Relaxed structures: Pm-3m TbHg(110) on Ia-3 Pr2O3(110)

9 cells of TbHg(110) on 2 of Pr2O3(110), with [2-21] along [001]; the film is strained by +1.2% and +1.2% in the plane and −0.8% along its normal. The learned potential PET-MAD placed the film on the substrate, for up to three pairs of terminations. DFT then relaxed up to 6 Å on each side of the interface, with the rest of the substrate held and the rest of the film rigid, and the same atoms of each slab alone.

The strained slab of Pm-3m TbHg(110) alone (45 Hg and 45 Tb atoms), relaxed in r2SCAN+rVV10:
90
Lattice="6.4756 9.1578 0 -12.9511 9.1578 0 0 0 24" pbc="T T F"
Hg -1.801 2.168 6.942
Tb 0.717 4.202 6.89
Tb -2.881 5.22 6.891
Tb -6.478 6.237 6.891
Hg 3.236 6.238 6.942
Tb -10.076 7.255 6.891
Hg -0.363 7.256 6.942
Hg -3.958 8.273 6.942
Tb 5.754 8.273 6.89
Hg -7.557 9.29 6.942
Tb 2.156 9.291 6.89
Hg -11.155 10.308 6.942
Tb -1.442 10.307 6.891
Tb -5.039 11.325 6.891
Tb -8.637 12.343 6.89
Hg 1.077 12.343 6.942
Hg -2.52 13.36 6.942
Hg -6.118 14.378 6.942
Hg 2.516 3.693 9.383
Hg -1.082 4.71 9.383
Hg -4.68 5.727 9.383
Hg -8.277 6.745 9.384
Tb 1.437 6.746 9.449
Tb -5.758 8.781 9.448
Hg 3.954 8.78 9.383
Tb -9.355 9.799 9.449
Hg 0.357 9.798 9.382
Hg -3.241 10.816 9.384
Hg -6.838 11.834 9.384
Tb -0.722 12.851 9.45
Tb -4.319 13.869 9.449
Tb -7.917 14.886 9.45
Hg -5.399 16.922 9.383
Tb -0.002 1.658 9.45
Tb -3.6 2.675 9.45
Tb -2.16 7.763 9.45
Hg -1.801 2.168 12.004
Tb 0.718 4.203 12.004
Tb -2.88 5.221 12.004
Tb -6.478 6.238 12.004
Hg 3.236 6.238 12.004
Tb -10.075 7.256 12.004
Hg -0.362 7.256 12.004
Hg -3.959 8.274 12.004
Tb 5.754 8.274 12.004
Hg -7.557 9.291 12.004
Tb 2.157 9.291 12.004
Hg -11.154 10.309 12.004
Tb -1.441 10.309 12.004
Tb -5.038 11.326 12.004
Tb -8.636 12.344 12.004
Hg 1.077 12.344 12.004
Hg -2.52 13.361 12.004
Hg -6.118 14.379 12.004
Tb -0.003 1.655 14.59
Tb -3.601 2.672 14.59
Hg 2.527 3.696 14.611
Hg -1.071 4.713 14.611
Hg -4.668 5.731 14.611
Hg -8.266 6.748 14.611
Tb 1.436 6.743 14.59
Tb -2.162 7.76 14.59
Tb -5.759 8.778 14.59
Hg 3.966 8.783 14.611
Tb -9.357 9.795 14.59
Hg 0.368 9.801 14.611
Hg -3.229 10.818 14.611
Hg -6.827 11.836 14.611
Tb -0.723 12.848 14.59
Tb -4.32 13.865 14.59
Tb -7.918 14.883 14.59
Hg -5.388 16.923 14.611
Hg -1.79 2.163 17.183
Tb 0.724 4.2 17.152
Tb -2.874 5.217 17.152
Tb -6.471 6.235 17.152
Hg 3.246 6.233 17.183
Tb -10.069 7.252 17.152
Hg -0.351 7.251 17.183
Hg -3.949 8.268 17.183
Tb 5.76 8.27 17.152
Hg -7.546 9.286 17.183
Tb 2.163 9.287 17.152
Hg -11.144 10.303 17.183
Tb -1.435 10.305 17.152
Tb -5.033 11.322 17.152
Tb -8.63 12.34 17.152
Hg 1.088 12.339 17.183
Hg -2.51 13.356 17.183
Hg -6.107 14.374 17.183

The interface (45 Hg, 120 O, 80 Pr and 45 Tb atoms), relaxed in r2SCAN+rVV10:
290
Lattice="6.4756 9.1578 0 -12.9511 9.1578 0 0 0 44.8" pbc="T T F"
O 0.867 4.52 6.72
O -2.37 13.678 6.72
Pr -8.258 9.441 6.764
Pr 1.456 9.441 6.764
O -8.866 11.679 6.782
O 0.847 11.679 6.782
O -2.651 6.357 6.911
O -5.889 15.515 6.911
Pr 1.647 2.365 6.998
Pr -4.807 6.928 6.981
O -7.085 7.421 6.983
O 2.628 7.421 6.983
Pr -1.591 11.523 6.998
Pr -8.045 16.085 6.981
O -0.674 2.063 7.246
Pr -1.375 4.418 7.166
O -3.912 11.221 7.246
Pr -4.613 13.576 7.166
O -10.396 9.203 7.326
O -0.683 9.203 7.326
Pr -7.924 5.714 8.514
Pr 1.79 5.714 8.514
O -5.433 5.608 8.714
O -4.131 8.238 8.696
O 5.583 8.238 8.696
O -8.67 14.766 8.714
Pr -1.758 7.761 8.817
O -7.382 10.067 8.777
O 2.331 10.067 8.777
Pr -4.996 16.919 8.817
Pr -8.25 12.398 8.91
Pr 1.463 12.398 8.91
O 2.217 3.319 9.039
O -2.652 3.578 9.012
O -0.553 5.709 9
O -1.02 12.477 9.039
O -5.89 12.736 9.012
O -3.791 14.867 9
Pr -1.752 1.298 9.133
Pr -4.99 10.456 9.133
O -10.489 9.086 10.615
O -0.776 9.086 10.615
O -7.513 6.82 10.677
O 2.2 6.82 10.677
Pr -5.032 6.99 10.704
Pr 4.681 6.99 10.704
O -0.522 2.432 10.847
O -3.759 11.59 10.847
Pr -1.594 4.591 10.915
Pr -8.093 9.174 10.928
Pr 1.621 9.174 10.928
Pr -4.831 13.749 10.915
O -2.681 6.737 10.967
O -5.919 15.895 10.967
Pr -11.139 11.337 11.131
Pr -1.426 11.337 11.131
O -8.676 11.52 11.13
O 1.038 11.52 11.13
O -5.668 9.204 11.216
O 4.045 9.204 11.216
Pr -11.138 7.876 12.692
Pr -1.425 7.876 12.692
O -2.707 3.417 12.764
O -5.43 5.888 12.78
O -5.945 12.575 12.764
O -8.667 15.046 12.78
Pr -1.425 1.419 12.93
O -0.531 5.571 12.862
Pr -7.9 5.998 12.93
Pr 1.813 5.998 12.93
Pr -4.663 10.577 12.93
O -3.769 14.729 12.862
O 2.192 3.646 12.998
O -1.046 12.804 12.998
O -8.828 8.291 13.08
O 0.886 8.291 13.08
O -12.065 10.034 13.096
O -2.352 10.034 13.096
Pr -5.051 3.571 13.168
Pr -8.289 12.729 13.168
O -5.59 9.149 14.597
O 4.124 9.149 14.597
Pr -1.813 4.716 14.675
O -2.462 7.107 14.695
Pr -5.051 13.874 14.675
O -5.7 16.265 14.695
O -8.938 11.14 14.815
O 0.775 11.14 14.815
Pr 1.619 2.289 14.913
Pr -4.857 6.868 14.913
Pr 4.857 6.868 14.913
Pr -1.619 11.447 14.913
O -0.775 2.597 15.011
O -4.013 11.755 15.011
O -7.251 6.63 15.13
O 2.462 6.63 15.13
O -4.124 4.588 15.228
Pr -7.9 9.021 15.15
Pr 1.813 9.021 15.15
O -7.361 13.746 15.228
Pr -1.425 1.008 16.658
O 2.352 3.703 16.73
O -0.886 5.446 16.746
Pr -4.663 10.165 16.658
O -0.886 12.861 16.73
O -4.124 14.604 16.746
O -11.905 10.091 16.828
O -2.192 10.091 16.828
Pr -1.813 7.739 16.895
Pr -8.289 12.318 16.895
Pr 1.425 12.318 16.895
Pr -5.051 16.896 16.895
O -4.284 7.848 17.045
O 5.43 7.849 17.045
O -9.183 8.165 16.963
O 0.531 8.165 16.963
Pr -8.289 5.861 17.133
Pr 1.425 5.861 17.133
O -7.006 10.32 17.061
O 2.707 10.32 17.061
Pr 1.425 2.427 18.64
O -4.013 4.51 18.563
Pr -1.813 11.585 18.64
O -7.251 13.668 18.563
O -1.046 2.242 18.661
O -4.284 11.4 18.661
O -7.006 7.003 18.78
O 2.707 7.003 18.78
Pr -1.619 4.579 18.878
Pr -8.094 9.158 18.878
Pr 1.619 9.158 18.878
Pr -4.857 13.737 18.878
O -9.183 11.312 18.976
O 0.531 11.312 18.976
Pr -4.663 6.731 19.116
O -2.192 6.916 19.096
Pr -7.9 15.889 19.116
O -5.43 16.074 19.096
O 0.775 4.648 19.193
O -2.463 13.806 19.193
Pr -4.674 3.308 20.64
Pr -7.934 12.447 20.637
O -9.22 7.965 20.659
O 0.577 8.015 20.733
O -11.927 10.448 20.729
O -2.17 10.527 20.74
Pr -7.889 6.012 20.846
O 2.713 10.136 20.805
O -7.012 10.169 20.785
Pr -4.664 10.587 20.846
Pr -1.438 1.4 20.855
Pr 1.828 5.992 20.863
O -4.23 8.282 20.852
O -2.364 3.702 21.018
O -5.579 5.483 20.987
Pr -1.768 8.199 21.036
O 5.445 8.194 20.977
O -8.816 14.617 21.039
O -5.579 12.917 21.101
Pr -5.068 17.289 21.136
O 0.815 4.591 22.55
Pr -8.35 9.281 22.596
O -9.084 11.717 22.576
O -2.387 6.654 22.717
Pr 1.493 9.291 22.659
O 0.836 11.623 22.658
O -2.395 13.794 22.671
Pr -4.794 6.952 22.807
O -7.155 7.264 22.82
Pr 1.538 2.265 22.9
O 2.494 7.164 22.926
Pr -1.56 11.465 22.896
Pr -8.083 15.991 22.917
O -5.619 15.73 22.953
O -0.873 1.978 23.113
Pr -1.474 4.446 23.088
O -0.835 9.198 23.124
O -3.982 11.199 23.067
Pr -4.708 13.543 23.138
O -10.678 9.175 23.179
O -5.394 5.276 24.133
O -7.291 10.206 24.364
Pr -7.634 5.625 24.467
Pr 1.732 5.628 24.555
Pr -1.693 7.827 24.723
Pr -8.386 12.243 24.819
Pr 1.591 12.379 24.827
O -8.746 14.626 24.752
O 5.436 8.043 24.924
O -4.056 8.126 24.937
Pr -5.151 10.289 24.855
Pr -4.955 17.01 24.936
O 2.064 3.325 25.007
O -2.514 3.574 25.022
O -0.681 5.753 24.992
O 2.371 9.917 24.964
O -0.935 12.379 25.015
O -5.909 12.679 25.043
Pr 4.712 10.362 25.122
O -9.287 7.032 25.467
Tb -8.217 15.811 26.55
Tb -1.677 4.756 26.706
Tb 1.341 3.048 27.029
Tb 1.722 9.251 26.97
Tb -4.194 7.653 27.113
Tb -1.176 12.012 27.077
Tb -5.738 12.942 27.192
Tb -8.723 6.652 27.499
Hg -0.027 0.355 27.636
Hg -6.006 5.403 27.673
Hg 1.664 6.236 27.662
Hg -1.255 8.942 27.704
Hg -3.816 10.723 27.731
Hg -6.826 9.686 27.792
Hg 2.231 12.095 27.879
Hg -8.732 12.602 27.907
Hg -5.27 15.729 27.89
Tb -9.932 9.674 28.032
Tb -1.969 1.759 29.677
Hg 3.333 7.932 29.783
Hg -0.677 4.618 30.002
Hg -7.148 14.02 30.021
Tb -3.964 4.903 30.124
Tb 0.18 7.662 30.099
Tb -6.292 7.753 30.122
Hg -3.05 7.873 30.089
Tb -3.967 13.848 30.138
Hg 1.181 1.803 30.192
Tb 2.558 4.778 30.164
Hg -0.881 13.798 30.181
Tb -6.443 17.039 30.248
Hg -9.6 7.687 30.315
Hg 1.272 10.661 30.253
Tb -1.897 10.778 30.257
Hg -5.144 10.889 30.316
Tb -8.263 10.931 30.393
Hg -2.965 3.234 32.742
Tb 0.272 3.234 32.742
Tb -8.362 6.286 32.742
Hg -5.124 6.286 32.742
Tb -1.886 6.286 32.742
Hg 1.352 6.286 32.742
Tb -10.52 9.339 32.742
Hg -7.282 9.339 32.742
Tb -4.045 9.339 32.742
Hg -0.807 9.339 32.742
Tb 2.431 9.339 32.742
Hg 5.669 9.339 32.742
Hg -9.441 12.392 32.742
Tb -6.203 12.392 32.742
Hg -2.965 12.392 32.742
Tb 0.272 12.392 32.742
Tb -8.362 15.444 32.742
Hg -5.124 15.444 32.742
Tb -1.89 1.705 35.328
Tb -4.048 4.757 35.328
Hg -0.81 4.77 35.349
Tb 2.427 4.757 35.328
Hg -9.444 7.823 35.349
Tb -6.207 7.81 35.328
Hg -2.968 7.823 35.349
Tb 0.268 7.81 35.328
Hg 3.507 7.823 35.349
Hg -11.602 10.875 35.349
Tb -8.366 10.862 35.328
Hg -5.127 10.875 35.349
Tb -1.89 10.862 35.328
Hg 1.349 10.875 35.349
Hg -7.285 13.928 35.349
Tb -4.049 13.915 35.328
Hg -0.81 13.928 35.349
Tb -6.207 16.968 35.328
Hg -2.974 3.242 37.921
Tb 0.267 3.238 37.89
Tb -8.367 6.291 37.89
Hg -5.132 6.294 37.921
Tb -1.891 6.291 37.89
Hg 1.343 6.294 37.921
Tb -10.526 9.343 37.89
Hg -7.291 9.347 37.921
Tb -4.05 9.343 37.89
Hg -0.815 9.347 37.921
Tb 2.426 9.343 37.89
Hg 5.661 9.347 37.921
Hg -9.449 12.399 37.921
Tb -6.208 12.396 37.89
Hg -2.974 12.399 37.921
Tb 0.267 12.396 37.89
Tb -8.367 15.448 37.89
Hg -5.132 15.452 37.921
